Relaxed structures from a DFT study of an O vacancy near the interface of Hf0.5Zr0.5O2/SiO2 on Si(001)

They can include metastable forms and reference structures, such as a clean host or a free molecule. Learned potentials proposed many of the starting structures, and made any amorphous part.

A periodic cell (H4Hf17O130Si122Zr16), relaxed in r2SCAN:
289
Lattice="10.8885 0 0 0 10.8885 0 1.0861 -0.355 38.0228" pbc="T T T"
O 2.853 2.73 0.14
O 8.319 8.112 0.197
Si 4.031 3.857 0.287
Si 9.462 9.268 0.262
Si 1.592 1.731 0.415
Si 2.008 7.049 0.376
Si 4.107 9.388 0.418
Si 7.207 6.966 0.501
Si 7.513 1.799 0.565
Si 9.186 3.58 0.6
Si 0.246 8.15 1.542
Si 2.83 0.053 1.615
Si 8.488 0.023 1.714
Si 5.678 2.784 1.651
Si 3.032 5.466 1.724
Si 5.637 8.196 1.743
Si 8.317 5.385 1.802
Si 0.105 2.767 1.852
Si 4.275 1.382 2.978
Si 9.791 6.798 3.001
Si 1.534 9.534 3.002
Si 7.037 9.576 3.048
Si 1.563 4.161 3.073
Si 4.346 6.808 3.132
Si 9.787 1.299 3.196
Si 6.931 4.105 3.162
Si 5.634 0.032 4.387
Si 2.933 2.744 4.38
Si 8.354 2.71 4.446
Si 0.22 5.495 4.446
Si 2.917 8.194 4.392
Si 8.409 8.172 4.373
Si 5.651 5.472 4.538
Si 0.261 10.842 4.497
Si 1.611 1.379 5.795
Si 6.985 1.368 5.79
Si 4.255 4.088 5.808
Si 9.738 4.098 5.782
Si 7.063 6.843 5.811
Si 1.573 6.851 5.791
Si 4.29 9.55 5.77
Si 9.739 9.505 5.802
Si 8.367 0.004 7.124
Si 0.22 2.736 7.141
Si 5.642 2.738 7.147
Si 2.915 5.479 7.145
Si 5.668 8.199 7.146
Si 2.957 0.026 7.168
Si 8.398 5.458 7.172
Si 0.21 8.167 7.173
Si 4.319 1.39 8.536
Si 9.722 1.369 8.487
Si 1.566 4.124 8.506
Si 7.004 4.092 8.509
Si 4.3 6.818 8.503
Si 1.575 9.538 8.51
Si 7.032 9.555 8.518
Si 9.749 6.817 8.55
Si 11.062 -0.01 9.844
Si 5.699 0.037 9.884
Si 8.354 2.717 9.865
Si 2.96 2.794 9.855
Si 5.654 5.456 9.876
Si 11.103 5.453 9.902
Si 2.956 8.19 9.869
Si 8.373 8.187 9.895
Si 1.565 1.39 11.095
Si 9.689 4.093 11.216
Si 1.591 6.833 11.235
Si 6.993 6.825 11.242
Si 4.356 9.549 11.213
Si 7.034 1.372 11.304
Si 4.324 4.117 11.291
Si 9.713 9.549 11.286
Si 2.969 0.095 12.426
Si 11.067 2.667 12.459
Si 2.972 5.53 12.625
Si 8.342 5.469 12.599
Si 5.684 8.198 12.646
Si 11.117 8.187 12.6
Si 8.338 -0.024 12.716
Si 5.686 2.743 12.679
Si 1.538 4.055 13.735
Si 1.671 9.62 13.779
Si 4.287 1.324 13.95
Si 9.789 1.339 13.959
Si 9.738 6.826 13.951
Si 7.016 4.133 14.063
Si 4.257 6.941 14.067
Si 7.007 9.496 14.172
Si 2.637 2.533 15.091
Si 10.946 5.198 15.095
Si 0.564 0.202 15.199
Si 8.735 2.982 15.227
Si 5.851 5.791 15.333
Si 3.286 8.794 15.256
Si 5.104 10.417 15.264
Si 8.248 7.864 15.477
O 1.576 1.41 15.633
O 9.855 4.1 15.709
O 7.068 6.781 15.793
H 0.853 5.832 16.169
O 3.076 3.336 16.434
O 8.194 2.209 16.565
O 11.216 10.281 16.61
H 5.382 -0.035 16.663
O 5.086 5.459 16.735
O 2.507 8.687 16.729
O 8.927 8.137 16.956
Si 1.302 9.396 17.583
O 6.491 3.63 17.877
Si 7.858 2.777 18.045
Si 2.599 3.405 17.98
O 10.038 5.953 17.987
O 1.073 4.004 18.078
Si 5.308 4.702 18.137
Si 9.795 7.544 18.205
O 11.236 8.277 18.257
O 9.229 3.522 18.539
O 2.677 1.931 18.615
Si 10.514 4.54 18.647
O 3.831 4.242 18.658
O 1.981 10.291 18.75
O 7.407 1.605 19.037
O 5.934 5.634 19.304
Si 2.076 0.796 19.582
O 9.001 7.781 19.629
O 11.455 1.302 19.936
O 6.629 10.161 20.018
O 10.762 4.812 20.215
Si 7.506 0.627 20.307
O 9.104 0.322 20.448
Si 6.378 5.281 20.822
O 2.936 0.639 20.937
Si 10.367 1.079 21.084
O 7.836 4.648 21.096
Si 9.215 8.068 21.217
Hf 5.994 8.889 21.358
O 5.295 4.231 21.462
O 6.361 6.761 21.507
O 10.408 9.025 21.53
O 7.073 1.271 21.713
O 3.266 5.821 21.68
Zr 9.746 4.536 21.827
O 10.019 2.471 21.915
O 4.139 8.308 21.932
O 7.878 8.661 22.046
O 9.363 6.677 22.098
O 2.872 3.199 22.21
Si 3.902 4.431 22.223
O 1.551 7.741 22.179
O 10.985 0.331 22.386
Si 3.019 7.239 22.402
O 5.361 10.369 22.623
Hf 3.188 1.112 22.85
Zr 0.681 9.28 23.14
O 11.32 4.84 23.179
Zr 7.603 6.711 23.347
O 2.569 10.034 23.352
Hf 6.551 0.922 23.608
O 4.907 2.036 23.663
O 1.591 1.859 23.767
O 6.472 5.096 23.817
O 3.837 4.684 23.874
Hf 10.428 1.599 23.986
O 8.399 2.022 24.05
O 8.869 4.915 23.952
O 3.334 7.255 24.08
O 5.879 7.682 24.071
Hf 1.876 3.861 24.212
Zr 4.426 9.258 24.173
O 11.474 7.862 24.705
O 10.62 -0.208 24.798
Zr 10.435 6.047 24.788
O 8.732 7.487 24.845
O 6.263 10.18 24.922
Zr 7.514 3.67 25.029
Hf 5.04 5.993 25
O 3.74 0.394 25.164
O 10.996 3.125 25.303
O 1.402 5.507 25.516
O 6.574 1.707 25.637
O 5.605 4.099 25.898
Zr 4.58 2.274 25.997
O 2.711 3.052 25.95
Hf 2.143 7.351 26.039
O 3.707 8.778 26.086
O 6.707 6.291 26.354
O 3.771 6.067 26.556
O 8.631 9.739 26.601
O 9.791 6.012 26.672
Hf 10.519 10.469 26.836
Zr 6.809 10.625 26.816
O 1.466 0.81 26.934
O 7.999 3.752 26.948
Hf 8.298 7.587 26.85
O 1.244 9.131 26.93
Zr 3.018 10.474 26.972
O 9.941 1.5 27.106
Hf 0.922 2.744 27.192
O 4.776 0.735 27.462
O 6.508 8.772 27.642
Zr 6.472 4.886 27.887
O 1.867 6.89 28.099
O 4.963 3.368 28.197
O 9.924 7.912 28.156
O 7.342 1.084 28.265
O 10.396 3.936 28.271
O 2.267 3.749 28.392
Hf 8.873 2.52 28.455
Zr 3.279 5.506 28.531
O 7.991 6.144 28.596
Hf 9.925 5.862 28.846
O 5.185 6.313 28.916
O 10.591 10.348 28.935
O 2.76 9.686 28.961
Zr 11.678 8.524 29.067
Zr 5.651 1.775 29.292
O 0.901 1.871 29.439
O 7.258 3.45 29.467
Hf 5.764 8.262 29.464
O 5.434 10.422 29.777
O 3.732 1.465 29.957
O 11.077 6.914 30.213
Hf 2.358 2.928 30.287
O 9.244 1.897 30.354
O 2.961 5.048 30.447
O 7.359 8.141 30.473
Hf 3.608 10.329 30.598
Zr 10.87 0.497 30.673
O 9.518 4.685 30.809
O 4.391 8.416 30.958
O 11.76 9.36 30.987
O 5.805 2.533 31.325
Zr 7.892 3.254 31.484
O 1.969 0.854 31.687
O 1.028 3.693 31.696
Si 10.555 4.503 32.026
Si 7.695 8.397 32.032
O 3.454 3.326 32.192
O 7.07 4.966 32.163
Hf 11.15 7.853 32.234
O 2.38 7.2 32.338
O 9.159 7.846 32.301
O 9.862 0.129 32.393
O 7.456 9.955 32.367
Si 4.814 2.588 32.618
Zr 2.494 5.163 32.552
O 7.757 1.704 32.712
O 11.202 5.803 32.721
O 3.215 9.825 32.766
O 6.488 7.608 32.88
Si 8.377 0.25 33.011
O 4.282 1.094 33
Hf 4.05 7.938 33.036
Si 2.761 0.466 33.076
O 9.751 3.582 33.136
O 4.724 5.941 33.051
Si 6.37 5.95 33.201
O 5.43 3.323 33.939
O 11.193 8.714 34.02
O 1.936 0.764 34.398
O 2.423 5.208 34.515
O 8.212 0.059 34.631
O 7.183 5.832 34.609
Si 9.976 3.429 34.796
O 3.4 7.626 34.896
O 11.5 2.869 35.138
O 8.78 2.5 35.323
O 9.255 7.461 35.333
O 3.474 2.548 35.415
O 9.635 4.903 35.357
Si 1.95 1.947 35.521
Si 5.1 2.809 35.468
Si 2.435 6.466 35.535
Si 10.749 8.141 35.453
Si 7.793 1.244 35.647
O 6.184 1.582 35.624
Si 8.488 6.052 35.565
O 11.816 6.985 35.833
O 5.429 3.824 36.704
O 10.801 9.233 36.686
O 1.861 1.268 36.991
O 2.876 5.898 36.994
O 8.158 0.789 37.144
O 7.877 5.985 37.069
H 5.842 9.607 37.231
H 10.757 3.649 37.294
O 4.111 7.898 37.962

A periodic cell (H8Hf34O259Si244Zr32, charge +2), relaxed in HSE06:
577
Lattice="10.8885 10.8885 0 -10.8885 10.8885 0 1.0861 -0.355 38.0228" pbc="T T T"
O -8.042 13.597 0.132
O 2.862 13.588 0.112
O -2.58 8.088 0.192
O -2.564 18.991 0.19
Si -1.453 9.257 0.275
Si -6.877 14.732 0.306
Si 4.031 14.717 0.294
Si 1.988 17.906 0.331
Si -1.437 20.159 0.285
Si 1.584 1.719 0.427
Si 1.981 7.049 0.395
Si -6.809 9.353 0.403
Si 4.098 9.364 0.421
Si 1.599 12.601 0.415
Si -3.703 6.959 0.512
Si -3.646 17.822 0.505
Si -1.722 3.562 0.624
Si -3.374 12.697 0.56
Si 7.499 12.671 0.59
Si -1.704 14.467 0.61
Si 0.245 19.02 1.532
Si 0.225 8.149 1.558
Si -8.07 10.918 1.608
Si 2.827 10.923 1.619
Si 3.005 5.452 1.728
Si -5.275 8.184 1.745
Si 5.639 8.16 1.722
Si -2.432 10.902 1.709
Si 8.468 10.894 1.734
Si -5.222 13.658 1.651
Si 5.666 13.653 1.671
Si 3.011 16.333 1.7
Si -2.588 5.374 1.808
Si 0.103 13.64 1.843
Si -2.56 16.257 1.832
Si 0.093 2.755 1.861
Si -1.114 6.786 3.002
Si -9.366 9.517 2.993
Si 1.52 9.529 3.003
Si 7.02 9.546 3.045
Si -3.875 9.565 3.044
Si -6.625 12.25 2.967
Si 4.262 12.251 2.982
Si -1.091 17.677 3.006
Si 1.546 4.148 3.078
Si -6.564 6.786 3.118
Si 4.339 6.789 3.12
Si 1.554 15.035 3.064
Si -1.112 1.284 3.2
Si -3.972 4.097 3.165
Si -1.114 12.173 3.179
Si -3.971 14.98 3.16
Si -2.547 2.699 4.442
Si 0.202 5.483 4.446
Si -7.984 8.179 4.384
Si -2.497 8.161 4.368
Si 2.909 8.182 4.381
Si -5.27 10.91 4.385
Si 5.623 10.898 4.383
Si -7.965 13.614 4.372
Si -2.544 13.585 4.435
Si 2.922 13.619 4.377
Si 0.217 16.367 4.445
Si -2.486 19.043 4.372
Si -5.259 5.459 4.533
Si -10.636 10.823 4.493
Si 0.246 10.834 4.492
Si -5.252 16.345 4.534
Si -1.164 4.085 5.776
Si 4.245 4.07 5.799
Si -3.843 6.83 5.8
Si 1.564 6.839 5.778
Si -6.611 9.535 5.759
Si -1.161 9.492 5.791
Si 4.278 9.534 5.761
Si -9.287 12.249 5.784
Si -3.912 12.243 5.778
Si 6.975 12.239 5.778
Si 1.597 12.255 5.786
Si -1.161 14.972 5.77
Si 4.244 14.961 5.803
Si -3.836 17.713 5.801
Si 1.567 17.725 5.785
Si -1.158 20.377 5.796
Si 0.21 2.721 7.129
Si 2.906 5.464 7.132
Si -5.234 8.187 7.137
Si 5.658 8.184 7.135
Si -2.531 10.88 7.113
Si 8.359 10.879 7.114
Si -5.255 13.611 7.138
Si 0.208 13.613 7.132
Si 5.632 13.609 7.138
Si 2.908 16.354 7.139
Si -2.505 5.446 7.162
Si 0.201 8.155 7.16
Si -7.942 10.899 7.16
Si 2.945 10.901 7.158
Si -2.499 16.33 7.163
Si 0.202 19.04 7.165
Si -1.176 1.357 8.473
Si -3.894 4.077 8.495
Si 1.557 4.109 8.488
Si -6.597 6.805 8.492
Si -1.15 6.804 8.533
Si 4.291 6.803 8.487
Si -9.322 9.524 8.498
Si -3.866 9.542 8.502
Si 1.565 9.525 8.495
Si 7.023 9.54 8.501
Si -1.177 12.246 8.473
Si -6.578 12.261 8.523
Si 4.308 12.262 8.523
Si -3.893 14.965 8.496
Si 1.556 14.999 8.492
Si -1.149 17.69 8.537
Si 2.951 2.781 9.837
Si 0.165 10.866 9.826
Si 11.054 10.865 9.827
Si 2.95 13.67 9.838
Si -5.243 5.443 9.861
Si 0.208 5.44 9.883
Si 5.646 5.443 9.859
Si -7.939 8.178 9.859
Si -2.525 8.175 9.878
Si 2.95 8.178 9.854
Si 8.364 8.174 9.879
Si -5.197 10.909 9.871
Si 5.692 10.909 9.869
Si -2.543 13.593 9.854
Si 8.347 13.594 9.853
Si 0.208 16.328 9.888
Si 1.559 1.376 11.072
Si 1.558 12.265 11.072
Si -1.204 4.083 11.195
Si -3.903 6.814 11.218
Si 1.584 6.82 11.215
Si 6.985 6.813 11.219
Si -6.535 9.531 11.2
Si 4.353 9.53 11.196
Si -1.206 14.971 11.197
Si 1.584 17.709 11.22
Si 4.315 4.104 11.27
Si -1.185 9.538 11.263
Si 9.704 9.537 11.265
Si -3.863 12.246 11.288
Si 7.026 12.245 11.286
Si 4.313 14.993 11.271
Si 0.174 2.654 12.433
Si -7.923 10.972 12.402
Si 2.966 10.972 12.399
Si 0.172 13.541 12.434
Si -2.55 5.465 12.572
Si 2.966 5.518 12.604
Si -5.207 8.179 12.635
Si 0.22 8.175 12.576
Si 5.683 8.179 12.633
Si -2.552 16.352 12.575
Si 2.966 16.406 12.608
Si 0.22 19.064 12.581
Si -2.556 10.851 12.699
Si 8.332 10.852 12.699
Si -5.211 13.62 12.658
Si 5.678 13.62 12.656
Si 1.532 4.045 13.704
Si -9.221 9.607 13.75
Si 1.668 9.606 13.745
Si 1.53 14.932 13.705
Si -1.158 6.82 13.928
Si -6.61 12.204 13.925
Si -1.102 12.213 13.933
Si 4.279 12.203 13.923
Si 9.787 12.214 13.931
Si -1.159 17.707 13.93
Si -3.875 15.012 14.029
Si 7.014 15.014 14.023
Si -6.635 6.923 14.055
Si 4.254 6.922 14.051
Si -3.883 9.48 14.151
Si 7.006 9.481 14.15
Si 2.626 2.525 15.065
Si 0.046 5.184 15.06
Si 2.626 13.411 15.063
Si 0.044 16.069 15.062
Si 0.568 0.195 15.168
Si -2.16 2.976 15.188
Si -7.605 8.782 15.22
Si 3.284 8.78 15.215
Si -5.788 10.406 15.227
Si 5.099 10.406 15.226
Si 0.568 11.081 15.163
Si -2.161 13.86 15.194
Si -5.026 5.772 15.317
Si 5.861 5.774 15.319
Si -2.643 7.85 15.468
Si 8.245 7.85 15.47
O 1.567 1.407 15.609
O 1.568 12.291 15.608
O -1.046 4.091 15.674
O -1.047 14.977 15.678
O -3.819 6.769 15.777
O 7.068 6.77 15.778
H 0.829 5.808 16.149
H 0.829 16.694 16.15
O 3.059 3.336 16.409
O 3.058 14.224 16.407
O -2.71 13.103 16.54
O 8.175 13.109 16.531
O 0.331 10.264 16.572
H -5.51 10.835 16.629
H 5.376 10.834 16.628
O 0.333 21.159 16.579
O 5.138 5.411 16.737
O 2.508 8.667 16.692
O 5.144 16.292 16.735
O 2.51 19.562 16.698
O -1.973 8.108 16.962
O -1.974 18.997 16.965
Si 1.305 9.378 17.533
Si 1.306 20.272 17.54
Si 2.599 3.402 17.953
O -0.839 5.946 18.013
Si -3.01 13.633 18.032
Si 7.879 13.63 18.026
Si 2.599 14.291 17.95
O 6.488 14.45 17.961
O -4.396 14.459 17.951
O -0.835 16.836 18.014
O 1.083 4.009 18.091
Si 5.323 4.665 18.142
O 1.083 14.897 18.09
Si 5.324 15.55 18.143
Si -1.085 7.536 18.199
O 0.352 8.273 18.232
Si -1.084 18.425 18.201
O 0.351 19.165 18.235
O -1.65 3.506 18.517
O -1.649 14.397 18.52
O 3.836 4.22 18.642
Si -0.372 4.524 18.642
O -8.22 12.812 18.58
O 2.665 12.812 18.577
O 3.835 15.109 18.641
Si -0.37 15.413 18.641
O -8.907 10.275 18.716
O 1.983 10.274 18.704
O -3.393 12.433 19.022
O 7.505 12.414 19.001
O -4.955 5.594 19.328
O 5.933 5.593 19.33
Si -8.818 11.67 19.527
Si 2.07 11.666 19.518
O -1.841 7.779 19.651
O -1.841 18.66 19.654
O 0.566 1.279 19.912
O 0.568 12.157 19.917
O -4.229 10.129 20.024
O 6.669 10.119 20.02
O -0.154 4.764 20.225
O -0.15 15.65 20.225
Si -3.346 11.476 20.302
Si 7.541 11.475 20.294
O -1.759 11.152 20.51
O 9.127 11.163 20.522
Si -4.51 5.234 20.838
Si -4.509 16.114 20.838
O -7.953 11.522 20.887
O 2.939 11.515 20.874
Si -0.484 1.053 21.087
O -3.058 4.61 21.146
Si -0.487 11.93 21.087
O -3.056 15.489 21.14
Si -1.665 8.026 21.243
Si -1.666 18.906 21.247
Hf -4.875 8.835 21.333
Hf 6.015 8.821 21.322
O -4.532 6.706 21.543
O -5.592 15.077 21.493
O 5.294 15.086 21.494
O 6.355 6.693 21.55
O -0.5 8.985 21.643
O -0.508 19.873 21.647
O 3.276 5.801 21.736
O -3.799 12.133 21.701
O 7.068 12.146 21.68
O 3.273 16.695 21.735
Zr -1.145 4.509 21.831
Zr -1.145 15.39 21.825
O -0.834 2.44 21.929
O -0.845 13.318 21.924
O -6.718 8.285 21.982
O 4.171 8.278 21.986
O -1.53 6.628 22.116
O -3.016 8.594 22.054
O 7.869 8.58 22.056
O -1.533 17.506 22.118
O 2.867 3.191 22.223
Si 3.909 4.405 22.249
O 1.578 7.732 22.217
O 2.857 14.084 22.213
Si 3.902 15.297 22.245
O 1.579 18.628 22.211
O 0.188 0.321 22.375
Si 3.04 7.222 22.445
O 0.181 11.204 22.383
Si 3.04 18.118 22.442
O -5.43 10.287 22.645
O 5.483 10.258 22.641
Hf -7.741 11.974 22.786
Hf 3.123 11.978 22.771
O 0.411 4.825 23.203
Zr 0.715 9.263 23.169
O 0.397 15.695 23.21
Zr 0.715 20.161 23.165
O -8.27 10.022 23.342
O 2.612 10.02 23.328
Zr -3.29 6.663 23.36
Zr -3.292 17.547 23.367
Hf -4.288 11.776 23.587
Hf 6.599 11.771 23.567
O -5.987 12.839 23.641
O 4.876 12.81 23.609
O 1.615 1.859 23.782
O 1.599 12.758 23.778
O 3.863 4.626 23.91
O -4.413 5.049 23.888
O 3.855 15.509 23.907
O -4.405 15.923 23.889
Hf -0.434 1.599 23.966
O -2.022 4.911 23.993
Hf -0.438 12.488 23.966
O 8.425 12.902 24.049
O -2.022 15.795 24.01
O 3.353 7.232 24.121
O -4.997 7.637 24.118
O 5.893 7.625 24.134
O -2.47 12.928 24.062
O 3.353 18.121 24.116
Hf 1.864 3.863 24.229
Zr -6.418 9.23 24.183
Zr 4.46 9.229 24.178
Hf 1.863 14.757 24.232
O 0.598 7.872 24.737
O 0.594 18.753 24.728
Zr -0.452 6.063 24.787
O -2.164 7.478 24.844
O -0.265 10.705 24.826
O 10.64 10.683 24.791
Zr -0.455 16.946 24.798
O -2.156 18.355 24.848
Hf 5.049 5.948 25.047
O -4.626 10.197 24.977
O 6.246 10.191 24.974
Hf 5.048 16.845 25.047
Zr -3.348 14.549 25.086
Zr 7.518 14.537 25.069
O -7.15 11.249 25.178
O 3.714 11.233 25.177
O 0.132 3.101 25.314
O 0.112 13.973 25.339
O 1.394 5.513 25.521
O 1.394 16.397 25.516
O -4.284 12.609 25.613
O 6.576 12.617 25.563
Zr -6.329 13.113 25.791
Zr 4.548 13.096 25.762
O 2.732 3.047 25.968
O 2.714 13.926 25.965
O -5.263 14.939 26.004
O 5.594 14.947 26.004
Hf 2.165 7.344 26.077
O -7.19 8.794 26.095
O 3.714 8.794 26.105
Hf 2.15 18.24 26.064
O -4.197 6.323 26.399
O 6.731 6.272 26.389
O 3.782 6.062 26.594
O -2.241 9.784 26.623
O 8.654 9.764 26.604
O 3.759 16.958 26.581
O -1.097 6.045 26.672
O -1.079 16.923 26.69
Hf -2.582 7.61 26.845
Hf 10.548 10.499 26.824
Zr 6.843 10.623 26.836
Zr -4.024 10.697 26.841
O 1.483 0.814 26.937
Hf 8.333 7.583 26.852
Hf -0.332 10.48 26.861
O 1.476 11.694 26.943
O 1.262 20.038 26.947
O -2.895 3.791 26.976
O 1.275 9.147 26.962
Zr -7.847 10.499 26.974
Zr 3.042 10.49 26.994
O -2.867 14.624 27.041
O -0.932 1.516 27.122
Hf 0.947 2.756 27.209
O -0.926 12.401 27.239
Hf 0.951 13.631 27.207
O -6.12 11.789 27.437
O 4.74 11.804 27.418
O 6.577 8.781 27.653
O -4.38 8.874 27.662
Zr -4.397 4.956 27.945
Zr -4.401 15.844 27.944
O 1.918 6.904 28.135
O -0.92 7.947 28.134
O 1.885 17.792 28.134
O 7.306 12.048 28.224
O -0.925 18.813 28.187
O -0.489 3.961 28.272
O -0.455 14.866 28.324
Hf -2.007 2.558 28.44
O 2.253 3.803 28.408
O -3.531 12.034 28.358
O 2.256 14.69 28.398
Hf -1.984 13.513 28.486
O -5.947 14.534 28.5
O 4.909 14.562 28.529
Zr 3.352 16.407 28.548
Zr 3.354 5.496 28.583
O -2.875 6.199 28.604
O -2.862 17.054 28.619
Hf -0.947 5.891 28.827
O -5.699 6.439 28.91
O 5.227 6.384 28.93
O 10.62 10.363 28.931
Hf -0.928 16.808 28.913
O -8.112 9.727 28.955
O 2.759 9.732 28.998
O -0.243 10.358 28.977
Zr 0.832 19.446 29.044
Zr 0.828 8.51 29.067
Zr 5.643 12.798 29.231
Zr -5.298 12.765 29.277
O 0.905 1.912 29.419
Hf 5.835 8.295 29.494
Hf -5.171 8.37 29.461
O 0.989 12.739 29.47
O 7.288 14.366 29.475
O -3.593 14.309 29.567
O 5.462 10.402 29.68
O -5.51 10.493 29.79
O -7.185 12.409 29.958
O 3.799 12.354 29.968
O 0.173 6.938 30.213
Hf 2.456 13.832 30.231
Hf 2.34 2.99 30.296
O 9.247 12.798 30.34
O 0.213 17.906 30.304
O 2.961 5.077 30.485
O 7.409 8.13 30.533
O -3.589 8.192 30.475
O 3.037 15.957 30.47
Hf 3.7 10.325 30.599
Hf -7.327 10.402 30.611
Zr 10.85 11.453 30.627
Zr 0.156 11.288 30.712
O -1.216 13.275 30.671
O -1.408 4.701 30.83
O -1.392 15.727 30.806
O 4.451 8.438 30.987
O -6.578 8.469 30.977
O 0.905 9.344 31.009
O 0.934 20.351 30.964
O 5.864 13.368 31.322
O -5.198 13.529 31.343
Zr 7.903 14.148 31.489
Si -0.512 14.566 31.487
Zr -3.218 14.275 31.571
O 1.073 14.723 31.6
O 1.929 0.898 31.683
O 0.988 3.744 31.677
O 2.012 11.746 31.711
Si -0.372 4.528 32.043
Si -3.253 8.386 32.037
Si 7.735 8.405 32.086
O -3.883 4.939 32.171
O -1.114 10.987 32.219
O 3.517 14.139 32.159
O -3.877 15.975 32.209
Hf 0.286 18.955 32.186
O 3.354 3.345 32.255
O -1.79 7.831 32.285
Hf 0.206 7.855 32.253
O -1.682 18.742 32.349
O 2.348 7.22 32.35
O -3.503 9.927 32.422
O 7.498 9.968 32.38
O 9.895 10.985 32.357
O 2.216 17.994 32.367
O -3.195 12.566 32.542
Zr 2.745 15.986 32.54
Zr 2.427 5.195 32.575
Si 4.886 13.409 32.615
Si -6.173 13.499 32.648
O 0.279 5.826 32.734
O 7.824 12.6 32.703
O -4.484 7.583 32.848
O -7.781 9.836 32.792
O 3.223 9.824 32.758
Si -2.559 11.145 32.938
O 6.516 7.669 32.956
Hf -6.965 7.971 33.01
Si 8.426 11.145 33.015
O 4.337 11.932 33
O -6.664 11.973 32.956
O -1.07 14.373 33.024
O 4.66 16.806 33.044
O 4.718 5.999 33.132
Hf 4.006 7.95 33.078
Si 2.805 11.342 33.095
Si -8.199 11.386 33.083
O -1.147 3.603 33.155
Si -4.551 5.943 33.203
Si 6.345 6.043 33.297
O -5.491 14.204 33.941
O 5.433 14.188 33.933
O 0.221 8.737 34.017
O 0.309 19.626 34.043
O 1.88 0.804 34.4
O 1.963 11.644 34.396
O 2.193 16.136 34.414
O 2.397 5.25 34.515
O -3.754 5.851 34.608
O -2.625 11.048 34.56
O 8.267 10.963 34.63
Si -0.874 14.33 34.693
O -3.717 16.739 34.669
Si -0.928 3.451 34.825
O 3.317 18.474 34.843
O 3.343 7.668 34.919
O 0.621 13.738 35.095
O 0.603 2.908 35.157
O -2.122 13.478 35.237
O -1.202 15.842 35.156
O -1.689 7.475 35.327
O 8.777 13.394 35.333
O -1.658 18.385 35.324
O 3.468 2.533 35.404
O -1.304 4.921 35.359
O 3.476 13.446 35.382
Si 1.931 1.97 35.545
Si -0.199 8.157 35.461
Si 1.958 12.83 35.521
Si -5.797 13.695 35.487
Si 5.11 13.668 35.476
Si 2.328 17.344 35.508
Si -0.179 19.079 35.479
Si -2.448 6.067 35.581
Si 2.387 6.497 35.553
Si -3.062 12.2 35.612
O 6.194 12.443 35.59
O -4.68 12.495 35.593
Si -2.356 16.942 35.552
Si 7.809 12.127 35.658
O 0.871 6.997 35.797
O 0.862 17.905 35.86
O -0.126 9.233 36.694
O -5.478 14.703 36.716
O 5.442 14.676 36.702
O -0.119 20.159 36.705
O 2.833 16.764 36.93
O 1.852 1.273 36.995
O 2.812 5.923 37.001
O 1.873 12.152 36.978
O -3.058 5.996 37.073
O -2.673 11.748 37.092
O -2.882 16.784 37.069
H -5.07 9.577 37.219
H 5.816 9.581 37.223
O 8.147 11.682 37.154
H -0.176 3.626 37.306
H -0.185 14.543 37.282
O -6.793 7.861 37.917
O 4.094 7.881 37.97
